Relaxed surfaces of WTeSe3Mo (Pmn21)

Miller indices refer to the conventional cell with roughly a = 3.3 Å, b = 14.7 Å, c = 5.8 Å. A slab's termination, or an adsorbate's site, needn't be the most stable one. Unless it was free, the lattice is the bulk crystal's, which may come from another functional.

A (010) slab (2 Mo, 6 Se, 2 Te and 2 W atoms), relaxed in r2SCAN with the first 4 atoms held:
12
Lattice="3.3772 0 0 0 5.8369 0 0 0 25.332" pbc="T T F"
Se 0 3.891 10.877
Te 1.689 0.967 11.157
Se 1.689 2.926 14.689
Se 0 5.836 14.689
Te 0 3.885 7.368
Se 1.689 0.972 7.653
W 1.689 2.915 9.263
W 0 5.831 9.263
Mo 1.689 0.976 16.323
Mo 0 3.893 16.328
Se 0 0.005 17.96
Se 1.689 2.92 17.962

A (031) slab (6 Mo, 18 Se, 6 Te and 6 W atoms), relaxed in r2SCAN with the first 12 atoms held:
36
Lattice="3.3772 0 0 0 22.4968 0 0 0 25.2099" pbc="T T F"
Se 0 10.004 11.034
Mo 0 7.462 11.092
Te 0 22.166 11.442
Se 1.689 5.677 11.75
W 1.689 20.222 12.306
Te 1.689 17.517 12.557
Mo 1.689 9.739 12.918
Se 1.689 12.282 12.872
Se 1.689 1.77 13.495
Se 0 7.955 13.588
W 0 22.493 14.138
Se 0 19.969 14.175
Se 1.689 1.424 7.172
Se 0 5.535 7.339
Te 1.689 13.564 7.412
Mo 0 3.125 7.655
Te 0 17.458 7.692
W 1.689 15.702 8.825
Se 1.689 7.768 9.217
Mo 1.689 5.244 9.261
Se 1.689 19.615 9.842
Se 0 3.409 10.011
W 0 17.816 10.455
Se 0 15.243 10.605
Mo 0 11.947 14.733
Se 0 14.542 14.673
Te 0 4.34 15.017
Se 1.689 10.177 15.409
W 1.689 2.334 15.99
Te 1.689 22.115 16.236
Mo 1.689 14.098 16.491
Se 0 12.402 17.289
W 0 4.493 17.573
Se 0 2.093 17.914
Se 1.689 15.844 17.901
Se 1.689 6.146 18.204

A (021) slab (6 Mo, 18 Se, 6 Te and 6 W atoms), relaxed in r2SCAN with the first 12 atoms held:
36
Lattice="3.3772 0 0 0 18.3237 0 0 0 28.0439" pbc="T T F"
Se 1.689 1.863 11.869
W 0 18.321 12.144
Mo 1.689 9.786 12.897
Se 0 7.905 13.196
Se 1.689 12.288 13.361
Te 0 3.935 13.936
Te 1.689 17.48 14.099
W 1.689 1.856 14.394
Mo 0 11.64 15.152
Se 1.689 9.759 15.44
Se 0 14.142 15.604
Se 0 1.235 16.175
Se 1.689 16.035 7.565
Se 0 4.649 7.823
Mo 1.689 6.208 8.661
Se 1.689 8.629 8.834
Te 1.689 12.761 9.081
W 0 14.911 9.059
Te 0 0.553 9.389
W 1.689 16.832 9.982
Mo 0 7.961 10.665
Se 1.689 6.015 11.026
Se 0 10.436 11.134
Se 0 15.682 11.534
Se 1.689 5.61 16.404
W 0 3.725 16.664
Mo 1.689 13.463 17.364
Se 0 11.592 17.68
Se 1.689 16.025 17.819
Te 1.689 2.875 18.634
Te 0 7.709 18.697
W 1.689 5.571 18.918
Mo 0 15.222 19.509
Se 1.689 13.403 19.961
Se 0 5.173 20.73
Se 0 16.655 21.235
